Relaxed point defects in Ge3Te2Li2O13 (P-3)

Each is one defect in a periodic cell, named by the atoms that it adds and removes. Nearby atoms may have rearranged, and its site needn't be the most stable one. Unless it was free, the lattice is the bulk crystal's, which may come from another functional.

One O vacancy (Ge12Li8O51Te8, charge +2), loosely relaxed in r2SCAN:
79
Lattice="9.8531 0 0 4.9266 8.5331 0 0 0 10.9175" pbc="T T T"
Ge 0 0.001 0
Ge 4.925 0 -0.001
Ge 2.462 4.265 0
Ge 7.39 4.265 0.001
O 11.448 2.906 1.047
O 6.645 5.695 1.045
O 11.463 8.462 1.044
O 4.196 1.378 1.079
O 6.56 2.943 1.079
O 4.022 4.206 1.077
O 8.973 4.205 1.064
O 11.574 5.667 1.061
O 9.007 7.19 1.061
O 9.164 1.289 1.21
O 14.006 7.291 1.206
O 6.387 8.484 1.209
Te 4.925 2.843 2.025
Li 9.852 5.687 2.039
Li 2.499 1.446 2.082
Li 7.351 1.435 2.089
Te 9.873 2.914 2.091
Li 4.932 5.647 2.084
Te 7.44 7.058 2.087
Te 12.245 7.091 2.085
Ge 4.926 8.53 2.757
O 5.727 1.532 3.234
O 3.39 2.803 3.235
O 8.312 2.824 3.233
O 5.659 4.192 3.233
O 8.206 5.741 3.243
O 13.105 5.785 3.223
O 10.723 7.086 3.243
O 8.142 8.454 3.23
O 10.602 1.549 3.277
O 10.63 4.233 3.251
O 5.893 7.102 3.273
O 13.058 8.407 3.273
Ge 4.915 0.032 3.751
Ge 7.364 4.24 3.752
Ge 2.5 4.259 3.751
O 2.481 4.283 5.458
O 7.379 4.276 5.459
O 9.861 8.524 5.458
Ge 7.413 4.294 7.166
Ge 12.283 4.276 7.166
Ge 9.864 8.497 7.166
O 1.717 0.125 7.641
O 8.884 1.426 7.642
O 4.172 6.98 7.646
O 6.636 0.077 7.689
O 4.053 1.444 7.669
O 1.675 2.747 7.686
O 6.573 2.791 7.673
O 4.15 4.295 7.676
O 9.118 4.339 7.682
O 6.466 5.71 7.692
O 11.387 5.728 7.683
O 9.049 6.999 7.685
Ge 14.777 8.532 8.162
Te 2.532 1.44 8.829
Te 7.337 1.474 8.83
Li 9.846 2.887 8.834
Te 4.906 5.618 8.833
Li 7.429 7.093 8.833
Li 12.284 7.085 8.832
Li 4.926 2.844 8.878
Te 9.854 5.689 8.893
O 8.391 0.049 9.71
O 0.771 1.241 9.709
O 5.615 7.244 9.71
O 10.756 4.323 9.838
O 8.22 5.586 9.84
O 10.583 7.154 9.839
O 3.316 0.07 9.869
O 5.769 1.343 9.855
O 8.134 2.836 9.872
O 3.201 2.862 9.855
O 5.806 4.325 9.856
O 3.329 5.625 9.874

One Li vacancy (Ge12Li7O52Te8, charge -1), loosely relaxed in r2SCAN:
79
Lattice="9.8531 0 0 4.9266 8.5331 0 0 0 10.9175" pbc="T T T"
O 4.19 1.384 1.074
O 9.114 1.378 1.099
O 6.556 2.928 1.089
O 11.492 2.933 1.098
O 4.027 4.205 1.079
O 8.955 4.215 1.099
O 6.66 5.647 1.078
O 11.579 5.655 1.09
O 9.021 7.198 1.074
O 13.948 7.206 1.079
O 6.501 8.474 1.09
O 11.425 8.475 1.076
Te 4.922 2.836 2.026
Te 9.855 2.842 2.027
Li 4.928 5.686 2.035
Te 7.398 7.106 2.027
Te 12.317 7.115 2.028
Li 2.465 1.416 2.054
Li 7.388 1.42 2.057
Li 9.857 5.688 2.055
O 5.712 1.523 3.249
O 5.665 4.186 3.229
O 8.182 5.789 3.249
O 13.114 5.797 3.232
O 5.859 7.072 3.233
O 10.643 1.525 3.252
O 3.392 2.815 3.251
O 8.322 2.817 3.256
O 10.6 4.182 3.253
O 10.785 7.088 3.252
O 8.141 8.446 3.251
O 13.065 8.451 3.252
Ge 2.469 4.272 3.729
Ge 7.381 4.262 3.73
Ge 4.935 8.521 3.73
Ge 9.854 8.53 3.76
O 7.292 4.265 5.45
O 12.355 4.339 5.449
O 4.982 8.459 5.45
O 9.854 8.529 5.482
Ge 4.926 -0.001 7.222
Ge 9.843 0 7.178
Ge 2.47 4.254 7.176
Ge 7.398 4.274 7.177
O 8.891 1.43 7.594
O 1.706 2.717 7.599
O 9.113 4.384 7.593
O 1.701 0.073 7.682
O 6.646 0.09 7.686
O 3.987 1.443 7.684
O 6.606 2.757 7.681
O 4.187 4.344 7.677
O 6.463 5.717 7.678
O 11.403 5.7 7.679
O 4.135 7.002 7.677
O 9.073 6.996 7.688
Te 2.406 1.452 8.876
Te 7.449 1.457 8.873
Li 4.925 2.819 8.869
Te 9.858 5.621 8.876
Te 4.928 5.689 8.882
Li 7.412 7.119 8.87
Li 12.3 7.124 8.87
O 3.342 0.084 9.834
O 8.299 0.06 9.829
O 5.796 1.329 9.835
O 3.19 2.887 9.832
O 5.802 4.318 9.847
O 3.306 5.614 9.848
O 8.223 5.58 9.831
O 5.676 7.129 9.849
O 10.574 7.115 9.835
O 0.822 1.322 9.861
O 8.127 2.893 9.86
O 10.761 4.314 9.859
Ge 0.01 0.005 10.902
Ge 7.392 4.253 10.902
Ge 12.307 4.269 10.902
Ge 9.855 8.531 10.876

One Te vacancy (Ge12Li8O52Te7, charge -6), loosely relaxed in r2SCAN:
79
Lattice="9.8531 0 0 4.9266 8.5331 0 0 0 10.9175" pbc="T T T"
Ge 4.926 0 0.123
Ge 2.531 4.311 0.18
Ge 7.315 4.301 0.18
Ge 4.931 8.45 0.182
O 6.449 2.805 0.915
O 11.521 5.809 0.916
O 6.66 8.447 0.917
O 4.207 4.255 1.046
O 6.529 5.781 1.045
O 13.897 7.027 1.048
O 4.196 1.418 1.103
O 8.99 7.193 1.106
O 11.443 8.454 1.106
O 9.333 1.074 1.454
O 11.647 3.28 1.452
O 8.578 4.176 1.453
Li 2.325 1.501 1.891
Li 7.524 1.496 1.895
Li 9.849 5.529 1.892
Te 4.992 2.889 2.144
Te 12.322 7.029 2.145
Te 7.317 7.144 2.144
Li 4.927 5.689 2.332
O 6.081 4.08 3.136
O 12.811 5.491 3.137
O 5.746 7.487 3.141
O 5.765 1.469 3.249
O 10.708 7.071 3.256
O 8.161 8.522 3.253
Ge 9.621 0.86 3.365
O 3.575 2.872 3.385
Ge 11.689 3.636 3.363
Ge 8.249 4.035 3.362
O 8.045 5.923 3.381
O 13.017 8.268 3.384
O 1.272 1.837 3.532
O 8.343 2.242 3.533
O 10.086 4.447 3.531
Ge 4.927 0 3.734
O 9.752 0.334 5.291
O 12.079 4.009 5.292
O 7.731 4.185 5.29
O 4.925 0.006 5.491
Ge 9.846 0.093 6.969
Ge 7.473 4.226 6.968
Ge 12.239 4.214 6.969
Ge 4.925 0.001 7.22
O 4.115 4.356 7.542
O 6.485 5.654 7.539
O 4.176 7.058 7.543
O 1.677 0.109 7.658
O 6.663 0.097 7.661
O 3.973 1.457 7.662
O 8.948 1.47 7.732
O 1.642 2.749 7.734
O 6.644 2.76 7.659
O 9.113 4.316 7.732
O 11.382 5.666 7.657
O 9.067 6.982 7.662
Te 4.926 5.689 8.781
Te 2.427 1.431 8.929
Te 7.414 1.449 8.928
Li 4.912 2.853 8.887
Te 9.862 5.655 8.928
Li 7.389 7.096 8.889
Li 12.329 7.12 8.888
Li 9.852 2.845 8.998
O 3.393 0.055 9.782
O 5.74 1.299 9.782
O 5.832 4.349 9.753
O 3.313 5.575 9.755
O 5.633 7.143 9.755
O 10.571 7.179 9.783
O 8.281 0.071 9.882
O 0.834 1.344 9.922
O 3.188 2.872 9.882
O 8.135 2.873 9.92
O 10.736 4.318 9.919
O 8.236 5.592 9.882

One Te vacancy (Ge12Li8O52Te7, charge -5, atomic moments summing to 0.9 μB), loosely relaxed in r2SCAN:
79
Lattice="9.8531 0 0 4.9266 8.5331 0 0 0 10.9175" pbc="T T T"
Ge 4.93 0.017 0.102
Ge 2.535 4.317 0.158
Ge 7.31 4.301 0.177
Ge 4.923 8.425 0.153
O 6.454 2.812 0.927
O 11.513 5.817 0.905
O 6.652 8.448 0.924
O 4.201 1.422 1.113
O 4.2 4.255 1.061
O 6.53 5.787 1.064
O 13.883 7.014 1.068
O 8.997 7.203 1.103
O 11.448 8.477 1.099
O 9.357 1.013 1.483
O 11.631 3.334 1.472
O 8.565 4.173 1.482
Li 2.271 1.558 1.824
Li 9.851 5.509 1.831
Li 7.591 1.533 1.855
Te 4.995 2.886 2.148
Te 12.282 7.041 2.121
Te 7.339 7.159 2.125
Li 4.918 5.683 2.313
O 12.789 5.496 3.145
O 6.06 4.078 3.165
O 10.685 7.088 3.241
O 5.737 7.481 3.152
O 3.204 0.022 3.252
O 5.779 1.479 3.271
Ge 9.679 0.624 3.365
O 3.531 2.839 3.372
Ge 11.758 3.798 3.353
Ge 8.271 4.089 3.388
O 8.02 5.959 3.407
O 12.987 8.249 3.404
O 1.135 1.898 3.514
O 8.509 2.253 3.543
O 10.102 4.502 3.526
Ge 4.908 0.016 3.741
O 9.793 0.273 5.281
O 12.083 4.012 5.283
O 7.765 4.137 5.274
O 9.82 8.527 5.494
Ge 9.857 0.072 6.971
Ge 7.478 4.219 6.955
Ge 12.234 4.218 6.966
Ge 9.845 8.532 7.223
O 4.109 4.349 7.543
O 6.484 5.639 7.527
O 4.181 7.046 7.544
O 6.653 2.756 7.65
O 1.682 0.104 7.663
O 6.659 0.092 7.661
O 3.974 1.458 7.673
O 8.953 1.453 7.715
O 1.641 2.751 7.732
O 9.109 4.313 7.731
O 11.377 5.666 7.657
O 9.058 6.981 7.674
Te 4.926 5.676 8.773
Te 2.426 1.436 8.928
Te 7.421 1.444 8.918
Li 4.915 2.846 8.895
Te 9.856 5.653 8.928
Li 7.391 7.098 8.903
Li 12.321 7.112 8.891
Li 9.853 2.842 9.019
O 3.391 0.063 9.794
O 5.749 1.304 9.783
O 5.83 4.343 9.76
O 3.316 5.575 9.76
O 5.634 7.129 9.762
O 10.565 7.18 9.785
O 8.285 0.061 9.88
O 0.835 1.339 9.929
O 3.183 2.872 9.896
O 8.139 2.859 9.929
O 10.732 4.319 9.922
O 8.233 5.583 9.9

One Ge vacancy (Ge11Li8O52Te8, charge -4), loosely relaxed in r2SCAN:
79
Lattice="9.8531 0 0 4.9266 8.5331 0 0 0 10.9175" pbc="T T T"
Ge 7.423 4.251 0.042
Ge 12.312 4.301 0.042
Ge 9.824 8.511 0.042
Ge 4.925 8.531 0.116
O 4.158 1.419 1.044
O 6.546 2.89 1.046
O 4.076 4.223 1.047
O 9.092 1.414 1.065
O 11.505 3.013 1.065
O 9.006 4.147 1.064
O 6.712 5.595 1.065
O 11.611 5.724 1.064
O 8.941 7.193 1.064
O 13.932 7.167 1.067
O 6.532 8.482 1.064
O 11.343 8.454 1.065
Te 4.927 2.844 2.021
Li 9.853 5.687 1.957
Li 2.418 1.413 2.142
Li 7.423 1.386 2.143
Te 9.884 2.796 2.129
Li 4.941 5.734 2.145
Te 7.333 7.107 2.131
Te 12.339 7.159 2.131
O 5.694 1.539 3.228
O 3.418 2.831 3.234
O 5.673 4.16 3.23
O 10.571 4.323 3.225
O 8.314 5.749 3.224
O 10.673 6.987 3.226
O 10.779 1.717 3.252
O 8.271 2.859 3.261
O 13.094 5.731 3.26
O 5.955 6.873 3.255
O 8.196 8.475 3.258
O 12.819 8.472 3.258
Ge 12.265 4.231 3.711
Ge 7.387 4.328 3.71
Ge 9.91 8.504 3.71
O 4.947 8.526 5.349
O 5.01 0.064 5.453
O 2.47 4.16 5.454
O 7.295 4.313 5.453
Ge 4.93 8.53 6.996
Ge 4.933 0.024 7.172
Ge 2.48 4.247 7.173
Ge 7.365 4.261 7.172
O 9.099 4.351 7.627
O 11.387 5.703 7.627
O 9.073 7.011 7.628
O 1.703 0.074 7.743
O 6.646 0.061 7.677
O 8.934 1.433 7.734
O 3.985 1.456 7.656
O 1.656 2.744 7.68
O 6.599 2.723 7.655
O 4.194 4.353 7.655
O 6.475 5.726 7.678
O 4.141 7.021 7.741
Te 2.432 1.413 8.901
Te 7.413 1.399 8.898
Li 4.926 2.843 8.866
Li 9.846 2.827 8.88
Te 4.934 5.719 8.899
Te 9.853 5.688 8.854
Li 7.378 7.125 8.884
Li 12.334 7.113 8.882
O 3.382 0.052 9.809
O 5.756 1.322 9.804
O 3.195 2.888 9.805
O 8.117 2.9 9.807
O 5.829 4.321 9.803
O 10.749 4.34 9.803
O 3.282 5.579 9.81
O 8.238 5.587 9.804
O 10.573 7.137 9.804
O 8.264 0.049 9.893
O 0.837 1.352 9.895
O 5.677 7.13 9.895

One Ge vacancy (Ge11Li8O52Te8, charge -3, atomic moments summing to 0.8 μB), loosely relaxed in r2SCAN:
79
Lattice="9.8531 0 0 4.9266 8.5331 0 0 0 10.9175" pbc="T T T"
Ge 7.427 4.252 0.055
Ge 12.311 4.299 0.056
Ge 4.928 8.532 0.129
Ge 9.828 8.508 0.056
O 4.161 1.41 1.047
O 6.554 2.891 1.05
O 11.501 2.987 1.049
O 6.699 5.61 1.048
O 9.103 1.412 1.067
O 9.008 4.144 1.069
O 4.073 4.223 1.051
O 11.616 5.724 1.072
O 8.947 7.193 1.065
O 13.931 7.174 1.069
O 6.535 8.476 1.052
O 11.373 8.459 1.06
Te 4.93 2.841 2.015
Li 9.853 5.686 1.959
Li 2.427 1.402 2.142
Te 9.9 2.793 2.134
Te 7.331 7.101 2.128
Te 12.34 7.168 2.141
Li 7.433 1.394 2.151
Li 4.941 5.732 2.154
O 5.702 1.534 3.222
O 3.42 2.829 3.23
O 5.68 4.161 3.226
O 10.583 4.321 3.217
O 8.308 5.742 3.216
O 10.678 6.997 3.226
O 10.787 1.7 3.264
O 8.284 2.847 3.268
O 13.103 5.74 3.267
O 5.943 6.886 3.258
O 8.185 8.473 3.265
O 12.847 8.473 3.287
Ge 12.274 4.234 3.706
Ge 7.396 4.316 3.709
Ge 9.9 8.506 3.706
O 9.797 0.009 5.384
O 5.019 0.061 5.451
O 2.476 4.162 5.451
O 7.292 4.306 5.453
Ge 4.938 0.016 7.166
Ge 9.839 0 7.157
Ge 2.47 4.253 7.166
Ge 7.367 4.265 7.168
O 3.983 1.451 7.649
O 9.096 4.35 7.633
O 11.387 5.708 7.63
O 9.07 7.012 7.633
O 1.706 0.087 7.654
O 6.654 0.073 7.68
O 8.917 1.445 7.695
O 1.658 2.737 7.676
O 6.599 2.727 7.661
O 4.187 4.356 7.653
O 6.458 5.727 7.676
O 4.126 7.009 7.688
Te 2.457 1.431 8.906
Te 7.385 1.416 8.92
Li 4.924 2.845 8.866
Li 9.85 2.839 8.88
Te 4.929 5.688 8.912
Te 9.854 5.689 8.863
Li 7.38 7.115 8.871
Li 12.321 7.114 8.886
O 3.363 0.046 9.799
O 0.83 1.325 9.836
O 5.738 1.324 9.815
O 3.202 2.898 9.809
O 8.129 2.892 9.813
O 5.834 4.309 9.809
O 10.754 4.339 9.806
O 3.284 5.594 9.813
O 8.233 5.585 9.805
O 10.571 7.144 9.809
O 5.66 7.15 9.84
O 8.284 0.055 9.851

One interstitial O atom (Ge12Li8O53Te8, charge -2), loosely relaxed in r2SCAN:
81
Lattice="9.8531 0 0 4.9266 8.5331 0 0 0 10.9175" pbc="T T T"
O 9.104 1.429 1.004
O 13.948 7.142 0.964
O 4.199 1.408 1.063
O 6.563 2.937 1.063
O 11.509 2.963 1.113
O 4.059 4.22 1.064
O 8.979 4.201 1.079
O 6.684 5.643 1.094
O 11.606 5.667 1.068
O 9.004 7.212 1.083
O 6.526 8.501 1.056
O 11.417 8.476 1.059
Li 7.413 1.409 2.037
Te 4.939 2.849 2.022
Te 9.857 2.811 2.042
Li 4.943 5.714 2.037
Li 9.866 5.702 2.03
Te 12.374 7.136 2.009
Li 2.451 1.426 2.105
Te 7.36 7.138 2.056
O 13.163 8.482 3.051
O 5.729 1.531 3.229
O 10.586 1.511 3.243
O 3.408 2.83 3.241
O 8.299 2.834 3.233
O 5.678 4.19 3.241
O 13.123 5.786 3.229
O 5.798 7.105 3.189
O 10.816 7.088 3.231
O 8.166 8.474 3.232
O 10.591 4.196 3.25
O 8.191 5.817 3.256
Ge 7.398 4.288 3.719
Ge 12.312 4.275 3.718
Ge 9.882 8.525 3.722
Ge 4.928 8.532 4.084
O 1.236 0.05 5.435
O 4.955 0.016 5.445
O 2.481 4.259 5.445
O 7.4 4.274 5.445
O 13.585 8.5 5.456
Ge 0.04 0.015 6.807
Ge 4.942 0.021 7.168
Ge 2.51 4.264 7.173
Ge 7.421 4.256 7.17
O 6.629 2.727 7.636
O 4.23 4.348 7.64
O 9.142 4.354 7.646
O 11.415 5.71 7.648
O 4.236 7.034 7.647
O 6.657 0.068 7.661
O 9.024 1.441 7.703
O 4.004 1.454 7.662
O 1.697 2.757 7.666
O 6.523 5.711 7.661
O 9.096 7.013 7.656
O 1.657 0.06 7.841
Te 7.462 1.407 8.834
Li 9.878 2.829 8.849
Te 4.964 5.734 8.849
Li 12.369 7.119 8.794
Te 2.447 1.406 8.883
Li 4.956 2.841 8.863
Te 9.882 5.694 8.865
Li 7.407 7.135 8.86
O 8.296 0.043 9.834
O 3.404 0.065 9.83
O 5.818 1.332 9.808
O 3.215 2.876 9.824
O 8.138 2.902 9.796
O 5.841 4.344 9.812
O 10.759 4.324 9.826
O 3.311 5.58 9.778
O 8.258 5.608 9.826
O 10.622 7.135 9.827
O 0.873 1.401 9.928
O 5.714 7.115 9.888
Ge 0.02 0.006 10.905
Ge 4.947 0.005 10.904
Ge 2.483 4.271 10.904
Ge 7.41 4.273 10.904

One interstitial O atom (Ge12Li8O53Te8, charge -1, atomic moments summing to 0.9 μB), loosely relaxed in r2SCAN:
81
Lattice="9.8531 0 0 4.9266 8.5331 0 0 0 10.9175" pbc="T T T"
O 9.113 1.422 1.016
O 13.948 7.159 0.989
O 4.201 1.403 1.065
O 6.563 2.938 1.06
O 11.505 2.954 1.098
O 4.055 4.22 1.065
O 8.977 4.211 1.073
O 6.677 5.65 1.085
O 11.596 5.663 1.063
O 9.017 7.212 1.085
O 6.521 8.494 1.063
O 11.424 8.479 1.054
Li 7.406 1.418 2.026
Te 9.857 2.828 2.028
Te 4.938 2.85 2.022
Li 4.939 5.707 2.038
Li 9.864 5.698 2.037
Te 7.376 7.13 2.042
Te 12.355 7.128 2.003
Li 2.461 1.427 2.087
O 13.123 8.486 3.08
O 5.727 1.531 3.228
O 10.602 1.517 3.233
O 3.405 2.83 3.237
O 8.309 2.829 3.228
O 5.68 4.191 3.237
O 10.597 4.19 3.243
O 8.184 5.813 3.248
O 13.116 5.795 3.227
O 5.809 7.095 3.198
O 10.81 7.095 3.229
O 8.148 8.466 3.245
Ge 7.399 4.28 3.721
Ge 12.317 4.276 3.719
Ge 9.871 8.531 3.72
Ge 4.924 8.531 3.916
O 4.952 0.014 5.445
O 1.083 0.07 5.446
O 2.482 4.262 5.445
O 7.403 4.273 5.445
O 13.738 8.476 5.442
Ge 0.044 0.014 6.972
Ge 4.951 0.015 7.17
Ge 2.505 4.265 7.171
Ge 7.421 4.264 7.168
O 6.674 0.078 7.649
O 6.637 2.731 7.644
O 4.224 4.354 7.648
O 4.011 1.449 7.666
O 9.013 1.449 7.693
O 1.705 2.748 7.668
O 9.14 4.354 7.652
O 6.513 5.715 7.666
O 11.417 5.712 7.654
O 4.219 7.028 7.656
O 9.096 7.014 7.66
O 1.698 0.057 7.81
Te 7.446 1.415 8.85
Li 12.359 7.117 8.808
Te 2.465 1.414 8.889
Li 4.958 2.846 8.856
Li 9.883 2.836 8.85
Te 4.963 5.718 8.862
Te 9.882 5.693 8.868
Li 7.414 7.126 8.869
O 8.3 0.05 9.827
O 3.398 0.063 9.837
O 5.805 1.331 9.807
O 3.224 2.88 9.829
O 8.145 2.895 9.805
O 5.843 4.334 9.818
O 10.765 4.323 9.825
O 3.315 5.589 9.792
O 8.258 5.606 9.83
O 10.62 7.141 9.825
O 0.873 1.383 9.902
O 5.706 7.122 9.875
Ge 0.02 0.005 10.905
Ge 4.947 0.005 10.904
Ge 2.483 4.272 10.904
Ge 7.41 4.272 10.904

One interstitial Li atom (Ge12Li9O52Te8, charge +1), loosely relaxed in r2SCAN:
81
Lattice="9.8531 0 0 4.9266 8.5331 0 0 0 10.9175" pbc="T T T"
Ge 12.319 4.299 0.003
Ge 9.881 8.512 0.004
Ge 14.749 8.517 0.003
O 4.208 1.388 1.049
O 11.472 2.948 1.048
O 6.488 8.458 1.049
O 9.1 1.37 1.09
O 6.56 2.928 1.053
O 4.028 4.23 1.091
O 8.961 4.214 1.054
O 6.647 5.651 1.055
O 11.583 5.67 1.115
O 9.04 7.193 1.091
O 13.928 7.194 1.116
O 11.435 8.464 1.117
Li 2.464 1.42 1.952
Te 4.935 2.843 2.008
Te 9.849 2.848 2.007
Te 7.385 7.103 2.007
Li 7.394 1.423 2.074
Li 4.928 5.681 2.072
Li 9.848 5.688 2.072
Te 12.315 7.108 2.095
O 5.721 1.525 3.238
O 10.677 1.541 3.205
O 3.389 2.78 3.207
O 8.325 2.818 3.228
O 5.671 4.179 3.23
O 10.596 4.189 3.236
O 8.174 5.795 3.228
O 5.853 7.078 3.239
O 8.104 8.473 3.207
O 13.074 5.773 3.343
O 10.781 7.12 3.346
O 13.094 8.432 3.345
Ge 0.051 0.017 3.74
Ge 4.884 0.032 3.741
Ge 2.454 4.211 3.74
Ge 7.39 4.263 3.722
O 7.397 4.256 5.443
O 0.431 0.232 5.454
O 4.503 0.248 5.455
O 2.451 3.779 5.454
Li 2.459 1.395 5.604
Ge 0.042 0.008 7.165
Ge 4.898 0.031 7.166
Ge 2.449 4.226 7.165
Ge 7.39 4.265 7.163
O 6.626 0.091 7.589
O 8.92 1.431 7.629
O 4.168 4.358 7.63
O 11.386 5.692 7.59
O 4.156 7.015 7.589
O 9.079 7.009 7.632
O 1.755 0.097 7.69
O 3.965 1.47 7.693
O 1.67 2.7 7.696
O 6.594 2.74 7.66
O 9.109 4.341 7.658
O 6.464 5.717 7.654
Li 12.316 7.11 8.798
Te 7.39 1.42 8.856
Li 4.93 2.847 8.858
Li 9.849 2.843 8.854
Te 4.926 5.689 8.855
Te 9.854 5.689 8.857
Li 7.391 7.106 8.858
Te 2.463 1.421 8.958
O 8.271 0.04 9.805
O 5.768 1.304 9.813
O 8.131 2.867 9.818
O 5.81 4.323 9.816
O 10.765 4.341 9.813
O 3.292 5.616 9.806
O 8.23 5.606 9.818
O 10.609 7.14 9.807
O 5.637 7.15 9.812
O 3.369 0.036 9.853
O 0.811 1.329 9.852
O 3.211 2.897 9.854
Ge 7.39 4.265 10.891

One interstitial Te atom (Ge12Li8O52Te9, charge +6), loosely relaxed in r2SCAN:
81
Lattice="9.8531 0 0 4.9266 8.5331 0 0 0 10.9175" pbc="T T T"
Te 2.466 1.421 0.259
O 9.147 1.348 1.023
O 6.489 2.944 1.034
O 11.504 2.925 1.048
O 3.98 4.212 1.016
O 9.048 7.234 1.036
O 4.167 1.368 1.056
O 8.993 4.162 1.057
O 6.709 5.717 1.059
O 11.553 5.71 1.108
O 13.918 7.148 1.112
O 6.504 8.501 1.059
O 11.486 8.468 1.112
Li 7.345 1.444 2.013
Li 9.87 5.636 2.044
Li 4.976 5.727 2.019
Te 9.761 2.8 2.101
Te 4.932 2.958 2.088
Te 7.489 7.051 2.123
Te 12.322 7.108 2.138
O 5.698 1.54 3.145
O 10.661 1.511 3.201
O 3.374 2.818 3.199
O 8.253 2.779 3.248
O 10.615 4.162 3.165
O 5.672 4.281 3.224
O 5.876 7.115 3.171
O 8.158 8.472 3.22
O 8.239 5.754 3.305
O 13.129 5.797 3.288
O 10.781 7.072 3.292
O 13.052 8.469 3.284
Ge 4.964 0.013 3.708
Ge 12.313 4.282 3.705
Ge 14.77 8.525 3.71
Ge 7.379 4.255 3.79
Li 2.484 1.43 4.519
O 4.596 0.171 5.389
O 0.277 0.256 5.393
O 2.531 3.89 5.387
O 7.225 4.03 5.466
Ge 12.331 4.373 7.042
Ge 9.95 8.491 7.047
Ge 14.677 8.5 7.049
Ge 7.374 4.254 7.153
O 6.708 0.111 7.542
O 4.103 1.468 7.547
O 11.467 2.828 7.543
O 11.341 5.756 7.519
O 4.128 6.951 7.531
O 6.599 8.525 7.537
O 9.101 4.335 7.617
O 6.485 5.73 7.641
O 8.996 1.426 7.741
O 6.559 2.76 7.715
O 4.12 4.301 7.73
O 9.059 7.098 7.716
Te 2.464 1.425 8.389
Li 12.316 7.114 8.639
Te 7.371 1.449 8.832
Te 4.96 5.701 8.807
Te 9.842 5.664 8.793
Li 4.959 2.853 8.921
Li 9.835 2.874 8.885
Li 7.379 7.085 8.878
O 8.16 0.009 9.774
O 5.729 1.244 9.802
O 8.127 2.847 9.849
O 10.831 4.341 9.773
O 5.797 4.373 9.847
O 8.265 5.606 9.823
O 3.322 5.736 9.761
O 10.688 7.056 9.761
O 5.613 7.218 9.785
O 3.265 0.211 9.852
O 1.016 1.335 9.854
O 3.111 2.725 9.855
Ge 12.337 4.58 10.843
Ge 7.4 4.274 10.878
Ge 10.11 8.348 10.857
Ge 14.505 8.397 10.856

One interstitial Te atom (Ge12Li8O52Te9, charge +4), loosely relaxed in r2SCAN:
81
Lattice="9.8531 0 0 4.9266 8.5331 0 0 0 10.9175" pbc="T T T"
O 6.641 2.894 1.018
O 8.926 4.299 1.01
O 6.561 5.568 1.012
O 4.222 1.376 1.068
O 11.454 2.958 1.064
O 11.567 5.63 1.114
O 13.947 7.195 1.116
O 6.462 8.427 1.065
O 11.401 8.475 1.117
O 9.193 1.337 1.216
O 3.949 4.145 1.224
O 8.997 7.283 1.217
Li 2.453 1.406 1.576
Te 5.04 2.807 1.936
Te 9.802 2.956 1.924
Te 7.292 6.997 1.924
Te 12.305 7.097 2.01
Li 7.443 1.405 2.06
Li 4.877 5.624 2.069
Li 9.815 5.735 2.068
O 8.354 2.821 3.21
O 5.658 4.122 3.228
O 10.534 4.193 3.244
O 8.13 5.811 3.208
O 5.855 7.019 3.248
O 5.747 1.55 3.251
O 13.1 5.817 3.321
O 10.797 7.049 3.32
O 13.016 8.429 3.322
O 3.231 0.1 3.394
O 0.929 1.389 3.39
O 3.199 2.741 3.396
Ge 7.385 4.251 3.747
Ge 12.22 4.372 3.772
Ge 4.855 8.391 3.768
Ge 9.984 8.532 3.774
Te 2.45 1.408 4.678
O 7.455 4.262 5.444
O 0.386 0.064 5.46
O 4.653 0.283 5.466
O 2.315 3.886 5.464
Ge 4.919 0.026 7.218
Ge 12.264 4.243 7.216
Ge 7.385 4.253 7.161
Ge 4.95 8.497 7.214
O 6.643 0.067 7.624
O 8.931 1.409 7.633
O 4.136 4.334 7.633
O 11.37 5.716 7.629
O 4.122 6.986 7.623
O 9.065 7.019 7.639
O 1.738 0.074 7.702
O 3.97 1.46 7.703
O 1.65 2.703 7.707
O 6.596 2.727 7.658
O 9.095 4.334 7.676
O 6.447 5.693 7.653
Te 7.394 1.414 8.845
Li 4.919 2.826 8.836
Li 9.847 2.84 8.844
Te 4.913 5.661 8.844
Li 7.372 7.101 8.837
Li 12.305 7.098 8.848
Te 2.453 1.413 8.933
Te 9.83 5.686 8.853
O 5.769 1.315 9.814
O 8.155 2.843 9.825
O 5.773 4.282 9.816
O 10.734 4.331 9.818
O 8.206 5.634 9.826
O 5.64 7.118 9.812
O 3.346 0.039 9.877
O 8.252 0.051 9.851
O 0.816 1.323 9.876
O 3.198 2.871 9.878
O 3.307 5.599 9.853
O 10.581 7.115 9.853
Ge 7.376 4.253 10.788
Ge 12.293 4.286 10.863
Ge 9.876 8.522 10.863
Ge 14.749 8.49 10.859
